Relaxed structures: amorphous Fe56Ga19B16Mo9

A learned potential made each cell by melting and quenching, and DFT then relaxed it at 0 K.

A cell of the glass, with its volume free (B16Fe55Ga18Mo9), relaxed in r2SCAN:
98
Lattice="10.502 0 0 0 10.502 0 0 0 10.502" pbc="T T T"
Fe 8.13 3.109 0.434
Fe 4.107 4.674 0.372
Ga 9.257 5.433 0.439
Fe 3.342 7.074 0.418
Fe 6.598 5.227 0.575
Fe 1.109 1.232 0.828
Fe 3.779 2.157 0.838
B 0.996 6.668 0.921
Fe 9.829 8.103 0.879
Fe 9.201 0.418 0.969
B 1.598 8.376 1.083
Ga 5.05 10.059 1.236
Fe 7.455 9.255 1.309
Ga 6.846 1.296 1.444
Ga 5.644 7.399 1.385
B 0.625 9.806 1.465
Fe 10.105 3.207 1.905
Fe 5.753 3.408 1.861
Fe 2.179 5.086 1.911
Ga 2.774 0.251 2.283
B 1.963 7.088 2.293
B 3.84 3.771 2.395
Fe 7.928 6.896 2.395
Ga 7.837 4.433 2.546
Fe 1.994 2.613 2.565
Fe 10.315 6.449 2.619
Mo 3.666 8.387 2.726
B 8.461 0.214 2.958
Mo 0.092 0.704 3.154
Fe 1.135 8.771 3.212
Fe 9.146 8.815 3.214
Fe 4.731 1.791 3.317
Fe 6.575 10.301 3.393
Fe 8.166 2.205 3.475
Mo 4.801 5.624 3.512
Ga 0.723 4.641 3.799
Fe 6.181 7.965 3.873
B 7.016 6.004 4.06
Fe 2.331 6.558 4.236
Mo 3.042 3.858 4.504
Ga 2.501 0.959 4.691
B 4.233 7.601 4.664
Fe 4.547 9.941 4.681
Fe 6.481 3.745 4.782
Mo 8.897 5.05 4.781
Fe 0.013 7.233 4.909
Mo 0.179 2.489 5.004
Fe 8.494 0.125 5.235
Fe 8.083 7.978 5.325
B 6.596 9.526 5.304
Ga 0.251 9.78 5.278
Fe 6.382 1.15 5.376
Fe 2.623 8.678 5.539
B 4.783 4.624 5.624
Fe 4.523 2.461 5.92
Fe 8.36 2.603 5.884
Fe 6.437 5.966 5.976
Fe 3.776 6.272 6.212
Fe 1.177 4.748 6.333
Fe 5.304 8.253 6.379
Fe 2.25 2.261 6.629
B 7.734 4.49 6.697
B 3.384 4.152 6.797
B 9.485 4.152 6.827
Fe 3.975 0.193 6.947
Fe 9.271 6.219 6.929
Ga 1.295 7.074 7.091
B 7.822 1.179 7.152
Fe 9.719 8.622 7.17
Fe 6.886 9.936 7.344
Fe 9.718 0.528 7.487
Fe 0.137 2.702 7.534
Fe 5.579 4.386 7.584
Ga 1.545 9.805 7.569
Fe 5.998 1.87 7.669
Ga 7.356 7.562 7.753
B 1.93 3.605 8.083
Mo 3.559 8.176 8.226
Fe 8.276 2.989 8.279
Fe 3.872 2.921 8.535
Fe 0.259 4.973 8.623
Mo 2.95 5.556 8.562
Fe 7.708 5.273 8.777
Mo 1.966 1.374 8.983
Fe 9.596 7.119 9.087
Ga 5.344 6.439 9.183
Ga 4.627 0.66 9.345
Fe 7.462 0.997 9.415
Ga 8.554 9.367 9.428
Fe 5.876 9.01 9.461
Fe 1.333 7.527 9.576
Ga 9.955 1.944 9.719
Ga 5.974 3.151 9.813
Fe 0.447 9.816 9.873
Fe 7.523 7.282 10.321
Fe 2.922 9.589 10.334
B 1.769 5.62 10.374
Ga 1.777 3.486 10.477

A cell of the glass, with its volume free (B16Fe57Ga20Mo9), relaxed in r2SCAN:
102
Lattice="10.6382 0 0 0 10.6382 0 0 0 10.6382" pbc="T T T"
Fe 10.485 4.592 0.049
Fe 9.143 6.814 0.119
Fe 4.674 7.361 0.31
B 2.572 7.643 0.304
Ga 2.783 5.383 0.367
B 9.052 8.908 0.494
Fe 5.22 4.71 0.67
Fe 5.19 10.318 0.681
Mo 0.12 0.132 0.768
Fe 4.612 2.375 0.959
Fe 7.905 4.742 1.009
B 10.471 2.374 1.052
Mo 1.866 3.073 1.354
Ga 0.53 8.149 1.388
Fe 3.057 9.254 1.437
B 6.6 3.249 1.512
Fe 7.821 10.188 1.464
B 9.738 5.589 1.633
Ga 7.146 7.23 1.606
Fe 8.592 1.826 1.689
Fe 2.551 7.041 2.35
Fe 6.29 1.381 2.391
Ga 2.231 0.739 2.464
Fe 9.886 3.686 2.522
Fe 3.657 4.811 2.648
Fe 0.93 5.409 2.62
Ga 4.827 7.815 2.724
Fe 9.111 8.534 2.744
B 5.358 3.339 2.809
B 9.465 10.591 2.809
Fe 6.069 5.367 2.909
Ga 4.513 10.474 3.059
Fe 0.058 1.485 3.155
Fe 0.822 9.677 3.354
Fe 3.595 2.415 3.459
Fe 7.417 3.489 3.551
Mo 8.76 5.797 3.63
Ga 7.111 10.093 3.826
Ga 1.348 3.307 4.132
Fe 8.502 1.434 4.216
Fe 0.432 7.404 4.188
Mo 6.941 7.538 4.232
Ga 2.786 8.278 4.432
Mo 5.52 1.539 4.711
Fe 2.39 5.417 4.672
Fe 4.975 4.038 4.869
B 6.756 5.319 4.939
B 9.119 7.687 4.908
Fe 9.599 9.838 4.942
Fe 2.797 0.21 5.044
Fe 9.704 3.251 5.04
Mo 4.679 6.583 5.138
Fe 5.195 9.263 5.259
B 1.073 9.365 5.388
B 8.321 4.665 5.526
Fe 0.477 1.128 5.651
Fe 10.33 5.597 5.708
Fe 3.101 2.545 5.838
Fe 7.178 3.032 5.965
Fe 7.191 0.507 6.136
Fe 7.586 8.856 6.171
B 8.867 1.747 6.343
Fe 8.037 6.512 6.386
Fe 1.797 6.719 6.551
Fe 10.192 8.082 6.686
Fe 1.036 3.438 6.807
Ga 4.663 0.388 6.889
Fe 3.429 4.745 6.869
Mo 3.164 8.815 6.984
Fe 6.101 5.264 7.051
B 4.079 6.644 7.227
Fe 0.873 9.92 7.329
Ga 5.151 2.983 7.395
Fe 9.124 10.372 7.419
Mo 8.954 3.92 7.603
Fe 5.814 7.663 7.726
Ga 2.261 1.167 7.786
Fe 10.208 1.725 7.885
Fe 7.506 1.769 8.155
B 1.271 8.015 8.157
Ga 9.931 6.181 8.318
Fe 6.588 10.146 8.336
Ga 8.163 8.138 8.385
Ga 1.655 5.023 8.568
Fe 4.579 5.325 8.983
Fe 3.067 7.14 8.981
B 0.153 0.081 9.115
Fe 4.873 1.239 9.217
Ga 4.44 9.253 9.251
Fe 10.231 8.695 9.422
Mo 3.354 3.183 9.455
Fe 6.509 3.641 9.528
Ga 0.836 2.499 9.664
B 8.556 4.716 9.66
Ga 6.773 6.177 9.675
Fe 1.875 9.267 9.734
Fe 8.675 10.582 9.766
Fe 9.003 2.673 10.058
Fe 0.907 6.769 10.088
Fe 6.808 8.722 10.343
Ga 2.833 0.783 10.627
Ga 6.85 1.35 10.594

A cell of the glass, with its volume free (B16Fe55Ga18Mo9), relaxed in r2SCAN:
98
Lattice="10.4666 0 0 0 10.4666 0 0 0 10.4666" pbc="T T T"
Fe 7.606 1.147 0.02
Mo 6.605 4.453 0.125
Fe 9.435 2.727 0.172
B 9.306 8.417 0.166
Fe 3.39 8.57 0.166
Mo 3.862 3.073 0.347
B 5.497 8.626 0.292
Fe 10.161 10.448 0.306
Ga 4.939 0.347 0.522
B 5.963 2.3 0.633
B 8.904 4.758 0.645
Fe 10.046 6.487 0.572
Fe 1.057 8.33 0.942
Mo 7.33 9.383 1.208
Fe 2.583 0.166 1.283
B 1.763 3.579 1.401
Mo 2.429 5.751 1.413
B 4.579 4.901 1.46
Mo 5.316 6.956 1.637
B 2.441 2.098 1.87
Fe 10.407 4.475 2.026
Ga 8.906 0.747 2.342
Ga 8.382 3.168 2.323
Fe 5.961 3.513 2.275
Mo 7.878 5.796 2.393
Fe 6.55 1.227 2.46
Ga 9.221 8.164 2.453
Fe 4.225 1.454 2.711
Fe 0.534 2.203 2.749
Fe 5.02 9.56 2.749
Ga 0.629 10.044 2.665
Mo 2.873 8.127 2.775
Fe 3.516 3.745 2.869
B 3.784 5.891 3.099
Fe 0.409 6.629 3.128
Fe 6.893 7.857 3.415
Fe 2.585 0.119 3.835
Fe 5.691 5.255 3.777
B 7.399 4.202 4.036
Ga 1.406 4.41 3.951
Fe 9.413 4.482 4.293
Fe 4.717 7.244 4.324
Ga 7.157 10.189 4.369
Ga 5.372 2.691 4.494
Fe 8.16 2.157 4.619
Fe 2.305 6.561 4.691
Fe 0.911 8.617 4.667
Fe 9.811 0.223 4.807
Fe 4.749 0.36 4.884
Fe 2.736 2.403 4.926
Fe 8.724 8.31 4.987
Fe 3.825 4.698 5.122
Fe 7.587 6.106 5.223
Ga 0.131 2.564 5.505
Fe 10.24 6.464 5.534
Ga 3.368 8.75 5.574
B 5.53 5.955 5.817
Fe 6.489 4.078 6.132
Ga 1.817 0.29 6.159
Mo 5.983 8.136 6.188
Fe 1.32 4.726 6.424
Fe 6.723 1.613 6.541
Fe 4.339 2.224 6.792
Ga 8.937 4.614 6.767
Fe 7.707 9.837 6.772
B 3.108 3.87 6.85
Ga 1.642 7.307 6.934
Ga 10.155 9.194 6.851
Fe 9.216 1.214 7.04
Fe 3.879 5.931 7.153
Ga 4.802 10.373 7.324
Fe 8.584 7.229 7.354
Fe 1.907 2.313 7.452
Fe 6.552 5.911 7.806
B 7.002 8.178 8.106
Fe 0.187 5.87 8.244
Fe 2.648 9.197 8.171
Fe 10.329 3.13 8.314
Fe 0.671 0.465 8.442
B 7.59 0.826 8.404
Fe 7.793 2.963 8.446
Ga 5.106 3.964 8.364
Ga 4.793 7.774 8.597
Fe 2.531 4.208 8.81
Fe 8.713 9.517 8.948
Fe 5.684 1.748 8.995
Fe 3.252 0.956 9.07
B 9.262 1.275 9.125
Fe 0.547 8.394 9.093
Fe 8.688 5.122 9.166
Fe 6.258 9.748 9.161
B 9.336 7.231 9.274
Ga 2.188 6.631 9.473
Fe 4.469 5.746 9.927
B 1.739 10.004 9.984
Mo 7.304 7.221 10.07
Fe 0.648 4.474 10.215
Fe 1.323 1.915 10.304

A cell of the glass, with its volume free (B16Fe57Ga20Mo9), relaxed in r2SCAN:
102
Lattice="10.6703 0 0 0 10.6703 0 0 0 10.6703" pbc="T T T"
Fe 2.541 10.003 0.149
Fe 3.082 1.74 0.323
Ga 6.906 1.62 0.355
Fe 0.898 3.068 0.454
Ga 5.104 5.878 0.499
B 0.927 0.791 0.621
Fe 7.608 4.976 0.645
Fe 4.837 8.472 0.6
Ga 8.977 2.985 0.801
Fe 7.096 7.338 0.783
Fe 3.258 4.308 0.89
Fe 8.861 9.183 0.939
Fe 9.4 6.698 1.089
Fe 1.235 6.177 1.188
Fe 6.603 9.933 1.294
Fe 0.467 8.572 1.474
B 10.375 10.582 1.582
Ga 4.406 0.122 1.668
Fe 4.948 2.709 1.697
Ga 2.748 8.181 1.754
Ga 10.215 4.574 2.288
Mo 8.328 0.849 2.383
Fe 10.589 1.877 2.424
B 8.258 7.746 2.542
Fe 1.825 10.601 2.483
Ga 2.153 2.775 2.629
Fe 5.957 4.777 2.579
Fe 3.851 6.247 2.67
B 7.92 9.407 2.948
Fe 8.045 3.455 3.011
Mo 6.065 7.752 3.067
Ga 10.287 7.208 3.309
Ga 1.736 5.337 3.402
Fe 3.732 1.281 3.573
Fe 8.057 5.861 3.576
Fe 3.944 9.402 3.564
Fe 10.18 9.928 3.627
Fe 6.167 10.275 3.722
Ga 6.091 2.107 3.918
Fe 3.97 4.026 3.889
Fe 1.747 8.315 4.005
B 4.132 7.579 4.296
B 8.232 10.481 4.331
Fe 0.974 1.151 4.516
Fe 9.179 1.826 4.632
B 2.601 10.537 4.73
Ga 5.517 5.907 4.878
Mo 8.228 8.22 4.867
Fe 1.181 3.58 5.034
Fe 7.015 4.02 5.146
Ga 9.495 4.226 5.086
B 10.508 8.455 5.201
Fe 2.823 6.386 5.275
Fe 4.583 0.255 5.508
Fe 0.135 6.25 5.496
Fe 3.139 2.35 5.563
Fe 5.561 8.394 5.65
Fe 3.251 8.83 5.914
Fe 1.052 9.906 5.983
B 1.356 7.864 6.157
Ga 6.85 10.507 6.173
B 1.65 5.011 6.347
Mo 9.375 10.521 6.288
Fe 3.855 4.606 6.406
Fe 8.293 5.912 6.455
Ga 5.608 2.283 6.577
Fe 0.215 2.011 6.729
Fe 2.633 0.6 6.997
Mo 8.301 2.688 7.015
Ga 6.092 4.632 7.439
Mo 10.16 8.028 7.386
Ga 7.427 8.102 7.38
Fe 2.156 3.512 7.589
Fe 10.553 4.946 7.686
Fe 1.909 6.466 7.669
Ga 4.26 7.269 7.714
Fe 4.82 9.924 7.693
B 0.205 10.272 7.934
B 9.679 0.921 8.299
Mo 2.087 9.031 8.28
Mo 7.26 0.972 8.496
Fe 4.029 2.141 8.523
Ga 8.148 4.798 8.816
Fe 4.013 4.944 8.946
Fe 8.848 9.719 8.928
B 3.307 0.146 9.004
Mo 1.296 1.251 9.116
Fe 9.579 2.79 9.109
B 0.756 3.493 9.071
Fe 6.27 6.465 9.111
Fe 8.608 7.198 9.461
B 3.98 9.196 9.498
Ga 6.578 9.069 9.641
B 2.543 3.266 9.654
Fe 1.758 5.168 9.682
Ga 0.443 7.227 9.737
Fe 5.05 0.375 10.028
Fe 5.615 3.483 10.034
Fe 0.231 9.655 10.03
Fe 3.088 7.183 10.128
Fe 10.091 4.904 10.264
Fe 9.467 0.848 10.545
